Relaxed structures from a DFT study of the hcp Ru(0001) / about 10 Å of melt-quenched Ti3SiN4 / hcp Ru(0001) junction

They can include metastable forms and reference structures, such as a clean host or a free molecule. Learned potentials proposed many of the starting structures, and made any amorphous part.

The stack (N32Ru120Si8Ti24), relaxed in r2SCAN under constraints:
184
Lattice="9.3681 0 0 -4.6841 8.113 0 0 0 42" pbc="T T F"
Ru 3.123 0 6.5
Ru 7.807 0 6.5
Ru 0.781 1.352 6.5
Ru 5.465 1.352 6.5
Ru -1.561 2.704 6.5
Ru 3.123 2.704 6.5
Ru 0.781 4.057 6.5
Ru 5.465 4.057 6.5
Ru -1.561 5.409 6.5
Ru 3.123 5.409 6.5
Ru -3.903 6.761 6.5
Ru 0.781 6.761 6.5
Ru 0 0 8.631
Ru 4.684 0 8.631
Ru 2.342 1.352 8.631
Ru 7.026 1.352 8.631
Ru 0 2.704 8.631
Ru 4.684 2.704 8.631
Ru -2.342 4.057 8.631
Ru 2.342 4.057 8.631
Ru 0 5.409 8.631
Ru 4.684 5.409 8.631
Ru -2.342 6.761 8.631
Ru 2.342 6.761 8.631
Ru 5.467 1.332 10.746
Ru 0.784 4.057 10.749
Ru 5.458 4.066 10.741
Ru 5.454 6.773 10.748
Ru 0.769 1.362 10.761
Ru -1.554 2.699 10.752
Ru 3.114 2.702 10.755
Ru -1.558 5.416 10.75
Ru 3.115 5.414 10.774
Ru 0.785 6.758 10.771
Ru -1.554 8.11 10.767
Ru 3.108 8.102 10.772
Ru 9.348 0.014 12.85
Ru 4.694 2.704 12.821
Ru -2.328 4.044 12.796
Ru 2.304 1.328 12.887
Ru 7.057 1.367 12.885
Ru -0.022 2.699 12.914
Ru 2.35 4.067 12.896
Ru 0.001 5.409 12.909
Ru 4.679 5.424 12.899
Ru -2.349 6.764 12.86
Ru 0.001 8.093 12.927
Ru 2.338 6.746 12.986
Ru 5.481 1.411 14.931
Ru 3.18 2.62 14.883
Ru 5.496 4.015 14.929
Ru 0.801 4.021 14.973
Ru -1.643 5.408 14.975
Ru -3.891 6.87 14.984
Ru -1.648 8.099 15.023
Ru 7.84 0.028 15.092
Ru 0.827 1.377 15.105
Ru 3.221 5.293 15.116
Ru 0.708 6.71 15.11
Ru -1.537 2.754 15.243
N 6.902 4.222 16.486
Ti 4.663 0.501 16.994
Ti 2.27 3.475 17.041
Ti 2.534 6.702 17.038
Si 7.832 1.333 17.09
Ti 5.597 5.763 17.132
Ti -0.472 4.931 17.157
N 0.555 6.693 17.23
Ti 5.074 3.14 17.33
N 3.652 4.919 17.393
Ti 1.656 0.578 17.737
N 3.436 1.957 17.768
N 6.33 1.536 18.053
N -0.33 1.232 18.383
N 1.088 4.081 18.452
N -3.916 7.037 18.519
N -1.408 5.64 18.902
N 2.623 7.088 19.104
Ti 0.172 6.664 19.219
Si 4.209 7.854 19.337
Ti 2.65 5.162 19.357
N 5.54 3.631 19.465
Si 6.621 2.231 19.589
Ti 0.503 2.663 19.578
Ti 3.73 1.418 19.685
N 1.923 1.176 19.795
Si -2.358 4.605 19.865
N -1.363 3.159 20.021
N -0.189 7.896 20.746
N 1.002 5.619 20.785
N 6.52 1.378 21.058
N 3.501 5.303 21.116
N 4.173 8.069 21.068
Ti 2.126 7.361 21.185
N -2.881 5.249 21.363
N 3.653 2.392 21.489
Ti 4.79 4.018 21.531
N 0.714 2.77 21.675
Ti -1.258 6.405 21.732
Ti 2.005 1.35 21.826
Ti 1.854 4.375 21.948
Ti -1.046 1.886 22.032
Ti 5.129 6.634 22.17
Ti 5.099 1.019 22.3
N -2.592 7.578 22.409
N 1.839 7.913 23.118
N 4.626 4.827 23.406
N -0.644 6.038 23.437
N -1.722 3.065 23.498
N -0.311 0.833 23.752
N 1.728 4.827 23.831
N 2.477 1.508 23.872
N 5.204 2.104 23.946
Ti 1.055 6.677 24.339
Ti -1.893 7.498 24.338
Ti 6.043 3.854 24.435
Ti -0.416 4.216 24.386
Ti 7.122 1.25 24.484
Si 3.323 4.92 24.633
Si 4.617 7.353 24.654
Si 0.962 1.473 24.815
Si 3.73 2.228 24.863
N -0.294 7.799 25.437
N -1.945 5.001 25.503
Ru 3.479 6.459 26.506
Ru -3.495 7.861 26.617
Ru 3.578 3.726 26.667
Ru -1.101 6.412 26.717
Ru 1.244 7.868 26.727
Ru 3.582 0.973 26.824
Ru 8.212 1.045 26.832
Ru 5.925 2.368 26.822
Ru 1.173 2.486 26.839
Ru -1.151 3.709 26.834
Ru 1.24 5.062 26.794
Ru 5.882 5.11 26.785
Ru 0.444 1.038 28.907
Ru 2.774 2.402 28.898
Ru 7.447 2.37 28.918
Ru 0.421 3.785 28.919
Ru 5.115 3.772 28.876
Ru 2.77 5.109 28.891
Ru 0.445 6.433 28.885
Ru 5.085 6.462 28.863
Ru -1.929 7.767 28.925
Ru 2.791 7.793 28.887
Ru 5.105 1.047 28.951
Ru -1.939 5.1 28.957
Ru 3.539 1.038 31.027
Ru 8.243 1.032 31.035
Ru 1.205 2.396 31.027
Ru 5.882 2.399 31.047
Ru -1.138 3.743 31.039
Ru 3.551 3.748 31.011
Ru 1.221 5.099 31.042
Ru 5.877 5.105 31.041
Ru -1.13 6.447 31.027
Ru 3.55 6.443 31.017
Ru -3.485 7.797 31.03
Ru 1.217 7.799 31.016
Ru 0.43 1.041 33.156
Ru 5.114 1.041 33.156
Ru 2.772 2.393 33.156
Ru 7.456 2.393 33.156
Ru 0.43 3.746 33.156
Ru 5.114 3.746 33.156
Ru -1.912 5.098 33.156
Ru 2.772 5.098 33.156
Ru 0.43 6.45 33.156
Ru 5.114 6.45 33.156
Ru -1.912 7.802 33.156
Ru 2.772 7.802 33.156
Ru 3.552 1.041 35.287
Ru 8.236 1.041 35.287
Ru 1.21 2.393 35.287
Ru 5.894 2.393 35.287
Ru -1.132 3.746 35.287
Ru 3.552 3.746 35.287
Ru 1.21 5.098 35.287
Ru 5.894 5.098 35.287
Ru -1.132 6.45 35.287
Ru 3.552 6.45 35.287
Ru -3.474 7.802 35.287
Ru 1.21 7.802 35.287

The stack (N32Ru120Si8Ti24), relaxed in r2SCAN under constraints:
184
Lattice="9.3681 0 0 -4.6841 8.113 0 0 0 42" pbc="T T F"
Ru 3.123 0 6.5
Ru 7.807 0 6.5
Ru 0.781 1.352 6.5
Ru 5.465 1.352 6.5
Ru -1.561 2.704 6.5
Ru 3.123 2.704 6.5
Ru 0.781 4.057 6.5
Ru 5.465 4.057 6.5
Ru -1.561 5.409 6.5
Ru 3.123 5.409 6.5
Ru -3.903 6.761 6.5
Ru 0.781 6.761 6.5
Ru 0 0 8.631
Ru 4.684 0 8.631
Ru 2.342 1.352 8.631
Ru 7.026 1.352 8.631
Ru 0 2.704 8.631
Ru 4.684 2.704 8.631
Ru -2.342 4.057 8.631
Ru 2.342 4.057 8.631
Ru 0 5.409 8.631
Ru 4.684 5.409 8.631
Ru -2.342 6.761 8.631
Ru 2.342 6.761 8.631
Ru -1.555 2.696 10.749
Ru 3.121 0.008 10.757
Ru 0.778 1.347 10.763
Ru 5.466 1.344 10.761
Ru 3.108 2.699 10.766
Ru 0.778 4.05 10.765
Ru 5.463 4.051 10.758
Ru -1.556 5.415 10.768
Ru 3.11 5.413 10.751
Ru -3.908 6.771 10.753
Ru 0.782 6.762 10.766
Ru 3.117 8.108 10.786
Ru 4.661 2.69 12.84
Ru -2.324 4.058 12.845
Ru 2.343 1.343 12.905
Ru 7.018 1.36 12.912
Ru -0.003 2.683 12.905
Ru 2.345 4.063 12.889
Ru 0.007 5.403 12.898
Ru 4.671 5.431 12.851
Ru -2.346 6.781 12.864
Ru -0.001 8.11 12.907
Ru 4.668 8.109 12.923
Ru 2.341 6.758 12.957
Ru 5.468 4.07 14.908
Ru 5.452 6.691 14.937
Ru 0.759 1.274 15.015
Ru 5.474 1.364 14.966
Ru 7.783 2.716 14.964
Ru 0.808 4.004 15.028
Ru -1.618 5.439 15.002
Ru 3.142 5.443 14.983
Ru 0.789 6.755 14.971
Ru -1.487 8.095 15.011
Ru 3.1 2.751 15.093
Ru 3.018 8.098 15.194
Si 4.319 3.52 16.892
Si -0.404 4.647 16.851
N 0.763 0.779 17.011
N 3.8 0.168 17.059
Ti 2.447 1.52 17.253
Ti -0.738 1.928 17.32
Ti 6.418 4.668 17.254
Ti 5.611 0.884 17.428
Ti 4.577 7.163 17.387
N 7.52 0.332 17.533
Ti 2.03 4.432 17.49
N 3.858 5.095 17.838
N -1.404 3.751 18.004
N -2.94 6.417 18.001
N 5.281 2.771 18.142
N 0.594 5.464 18.116
Ti -1.013 6.727 18.124
N 2.162 2.879 18.669
N 0.678 7.89 19.335
N -0.387 1.732 19.405
N 4.32 7.143 19.441
Ti 7.625 0.417 19.56
Si 3.77 5.513 19.583
Si 5.264 3.014 19.868
Ti -1.133 3.306 19.882
Ti -3.124 6.692 19.948
Ti 0.875 5.93 20.071
N -1.279 6.011 20.079
N 2.101 0.435 20.245
Si 2.345 2.139 20.183
N 6.694 2.252 20.432
N 5.066 4.676 20.351
N 4.04 2.101 20.644
Ti 4.089 0.017 20.689
N 2.642 5.858 20.926
N 1.718 2.602 21.731
N -0.937 3.549 21.941
Ti 0.886 0.571 22.025
Si 0.742 3.982 22.045
N 0.083 6.881 21.978
Ti -1.39 5.64 22.054
N -3.193 6.744 22.128
Ti 4.277 5.903 22.25
N 8.337 0.157 22.253
Ti 7.268 2.048 22.298
Ti 1.933 7.204 22.511
Ti 3.92 2.564 22.603
N 5.794 2.632 23.303
N 3.757 4.298 23.308
N 3.747 1.003 23.637
N 0.846 4.494 23.755
N 1.116 0.81 23.924
N -1.967 5.213 23.982
Ti -2.973 6.882 24.268
Ti 8.525 0.054 24.388
Ti 5.558 1.02 24.517
Ti 5.471 4.232 24.471
N 4.622 6.241 24.488
N 1.931 7.4 24.464
Ti 2.65 5.442 24.564
Ti 0.507 2.628 24.721
Si -0.467 5.089 24.886
Si 2.668 1.057 24.983
N 8.034 1.847 25.018
Ru 6.792 2.34 26.619
Ru 2.027 7.658 26.585
Ru 4.492 6.368 26.661
Ru -0.325 0.996 26.801
Ru 4.451 0.996 26.841
Ru 2.08 2.364 26.81
Ru 4.429 3.643 26.764
Ru -2.598 5.024 26.818
Ru -0.255 6.372 26.84
Ru -2.552 7.705 26.805
Ru -0.265 3.731 26.879
Ru 2.069 4.963 26.884
Ru 5.2 5.024 28.84
Ru -4.166 7.732 28.84
Ru 2.862 0.974 28.941
Ru 7.528 0.971 28.86
Ru 5.215 2.342 28.903
Ru -1.854 3.673 28.928
Ru 0.529 5.048 28.946
Ru -1.822 6.378 28.933
Ru 2.881 6.393 28.855
Ru 0.548 7.748 28.91
Ru 0.519 2.307 28.952
Ru 2.883 3.69 28.962
Ru -0.265 0.96 31.038
Ru 4.43 0.972 31.032
Ru 2.08 2.326 31.038
Ru 6.766 2.317 31.029
Ru -0.266 3.676 31.036
Ru 4.439 3.68 31.044
Ru -2.607 5.029 31.028
Ru 2.095 5.045 31.043
Ru -0.256 6.399 31.04
Ru 4.429 6.381 31.018
Ru -2.616 7.728 31.035
Ru 2.092 7.725 31.014
Ru 2.861 0.974 33.164
Ru 7.545 0.974 33.164
Ru 0.519 2.326 33.164
Ru 5.203 2.326 33.164
Ru -1.823 3.678 33.164
Ru 2.861 3.678 33.164
Ru 0.519 5.03 33.164
Ru 5.203 5.03 33.164
Ru -1.823 6.382 33.164
Ru 2.861 6.382 33.164
Ru -4.165 7.735 33.164
Ru 0.519 7.735 33.164
Ru -0.262 0.974 35.295
Ru 4.423 0.974 35.295
Ru 2.081 2.326 35.295
Ru 6.765 2.326 35.295
Ru -0.262 3.678 35.295
Ru 4.423 3.678 35.295
Ru -2.604 5.03 35.295
Ru 2.081 5.03 35.295
Ru -0.262 6.382 35.295
Ru 4.423 6.382 35.295
Ru -2.604 7.735 35.295
Ru 2.081 7.735 35.295

The stack (N32Ru120Si8Ti24), relaxed in r2SCAN under constraints:
184
Lattice="9.3681 0 0 -4.6841 8.113 0 0 0 42" pbc="T T F"
Ru 3.123 0 6.5
Ru 7.807 0 6.5
Ru 0.781 1.352 6.5
Ru 5.465 1.352 6.5
Ru -1.561 2.704 6.5
Ru 3.123 2.704 6.5
Ru 0.781 4.057 6.5
Ru 5.465 4.057 6.5
Ru -1.561 5.409 6.5
Ru 3.123 5.409 6.5
Ru -3.903 6.761 6.5
Ru 0.781 6.761 6.5
Ru 0 0 8.631
Ru 4.684 0 8.631
Ru 2.342 1.352 8.631
Ru 7.026 1.352 8.631
Ru 0 2.704 8.631
Ru 4.684 2.704 8.631
Ru -2.342 4.057 8.631
Ru 2.342 4.057 8.631
Ru 0 5.409 8.631
Ru 4.684 5.409 8.631
Ru -2.342 6.761 8.631
Ru 2.342 6.761 8.631
Ru -1.561 2.702 10.748
Ru 3.126 8.106 10.742
Ru 3.114 0.009 10.752
Ru 0.787 1.35 10.758
Ru 5.468 1.351 10.761
Ru 3.111 2.701 10.756
Ru 0.784 4.052 10.759
Ru 5.461 4.059 10.754
Ru -1.566 5.408 10.761
Ru 3.113 5.402 10.769
Ru 0.787 6.747 10.751
Ru 5.458 6.765 10.761
Ru -2.351 4.072 12.845
Ru -0.003 8.091 12.823
Ru -0.003 0.018 12.85
Ru 7.047 1.312 12.876
Ru 0.019 2.699 12.897
Ru 4.661 2.704 12.883
Ru 2.358 4.057 12.879
Ru -0.022 5.397 12.866
Ru 4.665 5.392 12.873
Ru -2.342 6.747 12.888
Ru 2.373 6.753 12.93
Ru 2.329 1.371 12.952
Ru 5.432 4.086 14.947
Ru 0.753 6.775 14.909
Ru 7.835 0.007 15.015
Ru 3.164 0.063 14.967
Ru 5.433 1.291 14.952
Ru 7.708 2.722 14.955
Ru 0.843 4.138 14.971
Ru 5.434 6.739 15.029
Ru 3.198 2.73 15.068
Ru 0.813 1.349 15.166
Ru -1.566 5.46 15.222
Ru 3.039 5.411 15.379
N 6.119 5.386 16.431
N -4.444 8.038 16.474
Si -0.235 3.059 16.648
Si 6.589 2.02 16.899
Si -0.311 5.946 17.197
Ti -2.551 7.235 17.163
Ti 1.768 7.415 17.151
Ti 3.819 1.515 17.301
Ti 4.638 4.47 17.411
N 3.087 5.838 17.413
Ti 1.778 4.299 17.753
N -0.19 7.715 17.761
N 7.351 0.914 18.004
N 5.42 2.653 18.003
Ti 0.036 0.816 18.204
N 0.133 2.891 18.303
N 2.102 0.562 18.553
N 3.092 3.041 18.586
N -1.314 5.634 18.679
N 4.842 4.997 19.449
Ti 3.326 6.149 19.353
Si 2.394 1.879 19.629
N 1.509 5.157 19.586
Ti -0.697 7.493 19.712
Ti 7.05 1.226 19.934
Ti 4.854 3.035 19.86
Ti -0.108 4.104 19.907
Ti -2.667 5.265 19.949
N 4.041 7.985 19.867
N 6.97 3.323 20.361
N 1.176 7.846 20.412
N 3.688 1.289 20.692
N 1.172 2.257 20.736
N -2.24 6.827 20.977
Ti 1.488 6.021 21.425
Si 3.665 7.692 21.556
Ti 2.05 0.342 21.841
Si 1.462 3.299 22.046
N 2.853 4.306 22.032
N 0.139 4.44 21.989
Ti 5.132 0.649 22.067
N 7.526 1.076 22.072
Ti 6.899 2.932 22.32
Ti -1.095 6.014 22.463
N -4.375 7.809 22.645
N 6.3 4.922 23.093
N 0.917 6.989 23.116
Ti 4.285 4.2 23.207
N 5.163 2.349 23.271
N -1.521 8.022 23.326
N 1.338 2.374 23.5
Ti -0.532 1.194 23.875
N -1.331 2.976 24.067
Ti 5.522 6.595 24.115
Ti 0.405 3.898 24.538
N 3.925 5.587 24.498
Ti 2.437 6.828 24.461
Si -2.268 4.348 24.643
N -0.901 5.435 24.557
Ti 2.463 1.305 24.682
Ti -0.295 7.233 24.704
N 7.429 0.518 25.019
Si 5.153 2.356 25.019
N 0.83 0.103 25.345
Ru 6.22 1.11 26.587
Ru -0.893 2.703 26.646
Ru 6.068 3.991 26.647
Ru 3.771 5.333 26.619
Ru 3.664 2.668 26.729
Ru -0.9 5.374 26.744
Ru -3.191 6.743 26.696
Ru 3.81 8.082 26.653
Ru 1.442 3.993 26.776
Ru 1.381 6.623 26.765
Ru 1.402 1.321 26.861
Ru -0.905 8.104 26.864
Ru 7.689 1.293 28.819
Ru 5.337 2.62 28.838
Ru -1.72 3.979 28.809
Ru 5.333 5.37 28.777
Ru 3.021 6.697 28.808
Ru 2.989 1.33 28.906
Ru 0.62 2.687 28.856
Ru 3.009 4.03 28.879
Ru 0.648 5.333 28.867
Ru -1.704 6.705 28.864
Ru -4.02 8.024 28.928
Ru 0.68 8.067 28.874
Ru 1.424 1.303 30.992
Ru 6.127 1.296 30.981
Ru -0.928 2.656 30.992
Ru 3.782 2.66 30.979
Ru 1.445 3.997 30.985
Ru 6.112 4.009 30.957
Ru -0.925 5.34 30.971
Ru 3.785 5.36 30.988
Ru -3.25 6.691 30.999
Ru 1.442 6.703 30.971
Ru -0.9 8.058 31.003
Ru 3.764 8.058 30.972
Ru 2.995 1.296 33.109
Ru 7.679 1.296 33.109
Ru 0.653 2.648 33.109
Ru 5.337 2.648 33.109
Ru -1.689 4 33.109
Ru 2.995 4 33.109
Ru 0.653 5.353 33.109
Ru 5.337 5.353 33.109
Ru -1.689 6.705 33.109
Ru 2.995 6.705 33.109
Ru -4.031 8.057 33.109
Ru 0.653 8.057 33.109
Ru 1.434 1.296 35.24
Ru 6.118 1.296 35.24
Ru -0.908 2.648 35.24
Ru 3.776 2.648 35.24
Ru 1.434 4 35.24
Ru 6.118 4 35.24
Ru -0.908 5.353 35.24
Ru 3.776 5.353 35.24
Ru -3.251 6.705 35.24
Ru 1.434 6.705 35.24
Ru -0.908 8.057 35.24
Ru 3.776 8.057 35.24

One of the parted halves (Ru60), relaxed in r2SCAN with the first 24 atoms held:
60
Lattice="9.3681 0 0 -4.6841 8.113 0 0 0 42" pbc="T T F"
Ru 3.123 0 6.5
Ru 7.807 0 6.5
Ru 0.781 1.352 6.5
Ru 5.465 1.352 6.5
Ru -1.561 2.704 6.5
Ru 3.123 2.704 6.5
Ru 0.781 4.057 6.5
Ru 5.465 4.057 6.5
Ru -1.561 5.409 6.5
Ru 3.123 5.409 6.5
Ru -3.903 6.761 6.5
Ru 0.781 6.761 6.5
Ru 0 0 8.631
Ru 4.684 0 8.631
Ru 2.342 1.352 8.631
Ru 7.026 1.352 8.631
Ru 0 2.704 8.631
Ru 4.684 2.704 8.631
Ru -2.342 4.057 8.631
Ru 2.342 4.057 8.631
Ru 0 5.409 8.631
Ru 4.684 5.409 8.631
Ru -2.342 6.761 8.631
Ru 2.342 6.761 8.631
Ru 3.119 0 10.762
Ru 7.803 0 10.762
Ru 0.777 1.352 10.762
Ru 5.461 1.352 10.762
Ru 3.119 2.704 10.762
Ru 7.803 2.704 10.762
Ru 0.777 4.056 10.762
Ru 5.461 4.057 10.762
Ru -1.565 5.409 10.762
Ru 3.119 5.409 10.762
Ru 0.777 6.761 10.762
Ru 5.461 6.761 10.762
Ru 0 0 12.909
Ru 4.684 0 12.909
Ru 2.342 1.352 12.909
Ru 7.026 1.352 12.909
Ru 0 2.704 12.909
Ru 4.684 2.704 12.909
Ru -2.342 4.057 12.909
Ru 2.342 4.056 12.909
Ru 0 5.409 12.909
Ru 4.684 5.408 12.909
Ru -2.342 6.761 12.909
Ru 2.342 6.761 12.909
Ru 3.122 0 14.959
Ru 7.805 0 14.96
Ru 0.78 1.352 14.959
Ru 5.464 1.352 14.959
Ru 3.122 2.704 14.959
Ru 7.806 2.704 14.959
Ru 0.779 4.057 14.959
Ru 5.464 4.056 14.959
Ru -1.562 5.409 14.959
Ru 3.122 5.409 14.959
Ru 0.78 6.76 14.959
Ru 5.464 6.761 14.959

One of the parted halves (N32Ru60Si8Ti24), relaxed in r2SCAN with the first 24 atoms held:
124
Lattice="9.3681 0 0 -4.6841 8.113 0 0 0 42" pbc="T T F"
Ru 2.861 0.974 33.164
Ru 7.545 0.974 33.164
Ru 0.519 2.326 33.164
Ru 5.203 2.326 33.164
Ru -1.823 3.678 33.164
Ru 2.861 3.678 33.164
Ru 0.519 5.03 33.164
Ru 5.203 5.03 33.164
Ru -1.823 6.382 33.164
Ru 2.861 6.382 33.164
Ru -4.165 7.735 33.164
Ru 0.519 7.735 33.164
Ru -0.262 0.974 35.295
Ru 4.423 0.974 35.295
Ru 2.081 2.326 35.295
Ru 6.765 2.326 35.295
Ru -0.262 3.678 35.295
Ru 4.423 3.678 35.295
Ru -2.604 5.03 35.295
Ru 2.081 5.03 35.295
Ru -0.262 6.382 35.295
Ru 4.423 6.382 35.295
Ru -2.604 7.735 35.295
Ru 2.081 7.735 35.295
Si 4.419 3.469 16.517
N 0.861 0.499 16.839
Si -0.075 4.558 16.87
N 3.885 5.15 16.909
Ti 2.534 1.36 17.067
N 4.001 0.216 17.303
Ti 6.669 4.256 17.357
Ti 4.861 6.823 17.392
N -1.067 3.356 17.816
Ti 2.321 4.391 17.789
N -2.835 6.081 17.921
N 7.391 0.61 17.957
Ti -0.356 1.576 17.96
Ti 5.579 0.94 18.194
N 5.245 2.997 18.167
N 0.72 5.447 18.221
Ti -0.927 6.633 18.257
N 2.092 2.543 18.531
N 4.333 7.004 19.207
N 0.593 7.826 19.654
Si 3.549 5.53 19.75
N -0.227 1.616 19.9
Si 5.195 3.172 19.907
Ti 7.693 0.275 20.04
Ti -1.168 3.416 19.992
Ti -3.156 6.493 20.004
Si 2.31 1.998 20.14
N -1.353 5.511 20.071
Ti 0.849 5.854 20.195
N 2.231 0.262 20.314
N 6.636 2.355 20.388
N 4.933 4.767 20.506
N 4.002 2.165 20.616
Ti 4.103 0.117 21.074
N 2.622 6.228 21.054
N 1.743 2.543 21.723
Ti 0.8 0.598 21.901
N -0.94 3.476 22.051
Si 0.749 3.928 22.066
Ti -1.549 5.522 22.118
N -0.064 6.695 22.106
N -3.24 6.711 22.153
N 8.241 0.226 22.276
Ti 7.139 2.064 22.299
Ti 4.224 5.992 22.342
Ti 3.829 2.638 22.586
Ti 1.782 7.257 22.605
N 5.718 2.716 23.344
N 3.647 4.353 23.32
N 3.715 0.991 23.535
N 0.832 4.454 23.797
N 1.05 0.829 23.885
N -2.058 5.184 24.148
Ti -3.045 6.916 24.206
Ti 8.468 0.123 24.324
Ti 5.499 1.075 24.513
Ti 5.36 4.27 24.507
N 4.555 6.292 24.494
N 1.846 7.443 24.54
Ti 2.566 5.491 24.606
Ti 0.496 2.617 24.722
Si 2.642 1.049 24.916
Si -0.481 5.072 24.915
N 8.015 1.85 25.066
Ru 2.027 7.677 26.627
Ru 6.801 2.33 26.669
Ru 4.476 6.383 26.661
Ru -0.325 0.994 26.815
Ru 4.421 1.001 26.825
Ru 2.088 2.354 26.792
Ru 4.416 3.632 26.755
Ru -2.568 5.037 26.776
Ru -2.546 7.717 26.789
Ru -0.261 3.724 26.904
Ru 2.074 4.959 26.902
Ru -0.245 6.371 26.857
Ru 5.199 5.026 28.817
Ru -4.16 7.724 28.837
Ru 2.861 0.972 28.94
Ru 7.53 0.976 28.866
Ru 5.208 2.339 28.906
Ru -1.86 3.677 28.919
Ru -1.825 6.38 28.92
Ru 2.885 6.394 28.86
Ru 0.544 7.754 28.909
Ru 0.528 2.304 28.951
Ru 2.885 3.684 28.971
Ru 0.528 5.049 28.955
Ru -0.263 0.959 31.039
Ru 4.429 0.972 31.032
Ru 2.081 2.324 31.04
Ru 6.766 2.32 31.031
Ru -0.269 3.673 31.037
Ru 4.441 3.684 31.044
Ru -2.607 5.031 31.025
Ru 2.096 5.045 31.045
Ru -0.26 6.402 31.041
Ru 4.431 6.38 31.02
Ru -2.614 7.727 31.032
Ru 2.092 7.726 31.015

One of the parted halves (N32Ru60Si8Ti24, net moment 0.9 μB), relaxed in r2SCAN with the first 24 atoms held:
124
Lattice="9.3681 0 0 -4.6841 8.113 0 0 0 42" pbc="T T F"
Ru 2.861 0.974 33.164
Ru 7.545 0.974 33.164
Ru 0.519 2.326 33.164
Ru 5.203 2.326 33.164
Ru -1.823 3.678 33.164
Ru 2.861 3.678 33.164
Ru 0.519 5.03 33.164
Ru 5.203 5.03 33.164
Ru -1.823 6.382 33.164
Ru 2.861 6.382 33.164
Ru -4.165 7.735 33.164
Ru 0.519 7.735 33.164
Ru -0.262 0.974 35.295
Ru 4.423 0.974 35.295
Ru 2.081 2.326 35.295
Ru 6.765 2.326 35.295
Ru -0.262 3.678 35.295
Ru 4.423 3.678 35.295
Ru -2.604 5.03 35.295
Ru 2.081 5.03 35.295
Ru -0.262 6.382 35.295
Ru 4.423 6.382 35.295
Ru -2.604 7.735 35.295
Ru 2.081 7.735 35.295
Si 4.421 3.451 16.511
N 0.868 0.5 16.832
Si -0.045 4.574 16.859
N 3.909 5.139 16.91
Ti 2.541 1.357 17.066
N 4.009 0.206 17.295
Ti 6.673 4.234 17.392
Ti 4.88 6.817 17.383
N -1.028 3.355 17.784
Ti 2.341 4.382 17.79
N -2.823 6.091 17.924
N 7.39 0.612 17.955
Ti -0.351 1.569 17.955
Ti 5.578 0.939 18.192
N 5.21 2.967 18.17
N 0.735 5.44 18.235
Ti -0.919 6.625 18.234
N 2.092 2.538 18.531
N 4.335 7.007 19.196
Si 3.558 5.533 19.746
N 0.591 7.825 19.656
N -0.236 1.624 19.894
Si 5.185 3.163 19.904
Ti 7.69 0.272 20.034
Ti -1.193 3.425 19.959
Ti -3.156 6.499 19.998
Si 2.301 2.001 20.142
N -1.344 5.536 20.072
Ti 0.856 5.856 20.189
N 2.217 0.265 20.318
N 6.627 2.343 20.38
N 4.938 4.764 20.502
N 3.992 2.161 20.628
N 2.627 6.234 21.05
Ti 4.09 0.106 21.068
N 1.73 2.546 21.724
Ti 0.792 0.603 21.9
N -0.957 3.491 22.032
Si 0.736 3.931 22.061
Ti -1.553 5.524 22.111
N -0.065 6.697 22.115
N -3.243 6.713 22.153
N 8.238 0.231 22.275
Ti 7.135 2.067 22.289
Ti 4.223 5.993 22.343
Ti 3.822 2.636 22.59
Ti 1.78 7.258 22.604
N 5.715 2.716 23.34
N 3.644 4.355 23.318
N 3.712 0.989 23.537
N 0.821 4.449 23.794
N 1.048 0.831 23.886
N -2.066 5.185 24.152
Ti -3.05 6.917 24.204
Ti 8.465 0.127 24.321
Ti 5.498 1.076 24.512
Ti 5.357 4.27 24.504
N 4.55 6.293 24.493
N 1.844 7.445 24.54
Ti 2.56 5.491 24.603
Ti 0.498 2.618 24.724
Si 2.64 1.048 24.917
Si -0.486 5.072 24.914
N 8.017 1.852 25.068
Ru 2.026 7.677 26.626
Ru 6.801 2.329 26.669
Ru 4.475 6.383 26.66
Ru -0.325 0.993 26.817
Ru 4.421 1.001 26.826
Ru 2.089 2.353 26.793
Ru 4.416 3.632 26.755
Ru -2.567 5.038 26.774
Ru -2.546 7.716 26.789
Ru -0.261 3.724 26.904
Ru 2.074 4.958 26.901
Ru -0.244 6.37 26.857
Ru 5.199 5.026 28.817
Ru -4.16 7.724 28.837
Ru 2.861 0.971 28.94
Ru 7.53 0.976 28.867
Ru 5.208 2.339 28.906
Ru -1.861 3.677 28.919
Ru -1.825 6.379 28.919
Ru 2.885 6.394 28.86
Ru 0.544 7.754 28.909
Ru 0.528 2.304 28.952
Ru 2.885 3.684 28.971
Ru 0.528 5.048 28.955
Ru -0.263 0.958 31.04
Ru 4.429 0.972 31.032
Ru 2.081 2.324 31.041
Ru 6.766 2.32 31.031
Ru -0.269 3.673 31.037
Ru 4.441 3.684 31.044
Ru -2.607 5.031 31.025
Ru 2.096 5.045 31.045
Ru -0.26 6.401 31.041
Ru 4.431 6.379 31.02
Ru -2.614 7.727 31.031
Ru 2.092 7.726 31.015
